Relaxed structures: TaNb2ReS8

One point defect at a time was put into TaNb2ReS8: S vacancy (site 2 of 4); Re-on-S antisite (site 2 of 4). The perfect cell has 24 atoms. Its lattice was held, and the atoms relaxed.

TaNb2ReS8 (Imm2), relaxed in r2SCAN+rVV10:
{"group": "Imm2", "cell": {"a": 3.271, "b": 24.327, "c": 5.665}, "sites": [["Nb", "4d", 0, 0.2502, 0], ["Re", "2a", 0, 0, 0.9989], ["S", "4d", 0, 0.0638, 0.6749], ["S", "4d", 0, 0.1849, 0.3328], ["S", "4d", 0, 0.3144, 0.334], ["S", "4d", 0, 0.4376, 0.661], ["Ta", "2b", 0, 0.5, 0.0002]]}

A neutral S vacancy (site 2 of 4) in TaNb2ReS8 (Imm2), 24-atom cell, relaxed in r2SCAN+rVV10:
23
Lattice="3.2712 0 -5.6648 -3.2712 0 -5.6648 -1.6356 12.1637 -2.8324" pbc="T T T"
S -1.63 10.653 -10.407
S 0 7.307 -9.446
Nb -1.774 6.118 -8.418
S -0.004 1.526 -7.593
S -3.268 10.624 -7.506
S -0.004 10.616 -7.513
S -1.62 4.485 -6.609
S 1.62 4.485 -6.609
S -1.644 7.718 -6.611
S 1.645 7.718 -6.61
Nb -3.271 6.103 -5.828
Ta -3.271 0.007 -5.665
Ta 0 0.019 -5.665
Nb 0 6.11 -5.668
Re -0.002 12.158 -5.667
S -1.642 1.568 -4.665
S 1.642 1.562 -4.662
S -1.642 10.646 -4.744
S 0 4.503 -3.793
S 0 7.734 -3.775
Re -1.634 0.006 -2.835
Nb -1.496 6.117 -2.753
S 0.003 1.521 -1.917

A neutral S vacancy (site 2 of 4) in TaNb2ReS8 (Imm2), 24-atom cell, relaxed in rVV10:
23
Lattice="3.3147 0 -5.7344 -3.3147 0 -5.7344 -1.6573 12.1369 -2.8672" pbc="T T T"
Ta 0 0.013 -11.465
S -1.651 10.612 -10.532
S 0.001 7.288 -9.562
Nb -1.8 6.096 -8.522
S -0.004 1.555 -7.687
S -3.31 10.583 -7.601
S -0.006 10.574 -7.61
S -1.639 4.444 -6.69
S 1.64 4.443 -6.691
S -1.665 7.716 -6.691
S 1.667 7.717 -6.691
Nb -3.314 6.079 -5.902
Ta -0.001 0.027 -5.733
Nb 0.001 6.092 -5.739
Re -0.005 12.135 -5.737
S -1.665 10.601 -4.797
S -1.666 1.598 -4.724
S 1.664 1.591 -4.72
S 0.001 4.465 -3.842
S 0.001 7.735 -3.823
Re -1.653 0.012 -2.869
Nb -1.513 6.096 -2.787
S 0.003 1.549 -1.936

A neutral Re-on-S antisite (site 2 of 4) in TaNb2ReS8 (Imm2), 24-atom cell, relaxed in r2SCAN+rVV10:
24
Lattice="3.2712 0 -5.6648 -3.2712 0 -5.6648 -1.6356 12.1637 -2.8324" pbc="T T T"
Nb -0.014 5.973 -11.3
S -1.648 10.74 -10.437
S -0.015 7.638 -9.487
Re -0.012 4.16 -8.465
Nb -1.695 6.128 -8.532
S -0.014 1.609 -7.658
S -3.271 10.683 -7.539
S -0.029 10.681 -7.538
S -1.587 4.353 -6.649
S 1.56 4.355 -6.647
S -1.69 7.585 -6.589
S 1.662 7.589 -6.588
Ta -0.014 0.101 -5.688
Nb -0.014 6.038 -5.665
S -1.651 10.703 -4.785
S -1.675 1.641 -4.693
S 1.647 1.64 -4.692
S -0.013 7.726 -3.877
S -0.016 4.487 -3.8
Re -1.639 0.075 -2.871
Re 1.611 0.075 -2.87
Nb -1.605 6.131 -2.866
S -0.014 1.583 -1.941
Ta -0.015 0.06 -0.033

A neutral Re-on-S antisite (site 2 of 4) in TaNb2ReS8 (Imm2), 24-atom cell, relaxed in rVV10:
24
Lattice="3.3147 0 -5.7344 -3.3147 0 -5.7344 -1.6573 12.1369 -2.8672" pbc="T T T"
Nb -0.014 5.96 -11.356
S -1.67 10.658 -10.587
S -0.015 7.695 -9.563
Re -0.012 4.202 -8.64
Nb -1.719 6.156 -8.61
S -0.014 1.594 -7.774
S -3.315 10.603 -7.657
S -0.028 10.6 -7.654
S -1.609 4.345 -6.724
S 1.583 4.347 -6.721
S -1.72 7.607 -6.625
S 1.692 7.611 -6.624
Ta -0.014 0.066 -5.781
Nb -0.014 6.052 -5.721
S -1.674 10.624 -4.859
S -1.693 1.63 -4.777
S 1.663 1.63 -4.776
S -0.013 7.764 -3.903
S -0.016 4.492 -3.827
Re -1.659 0.042 -2.929
Re 1.63 0.042 -2.928
Nb -1.624 6.16 -2.874
S -0.015 1.575 -1.983
Ta -0.015 0.03 -0.052
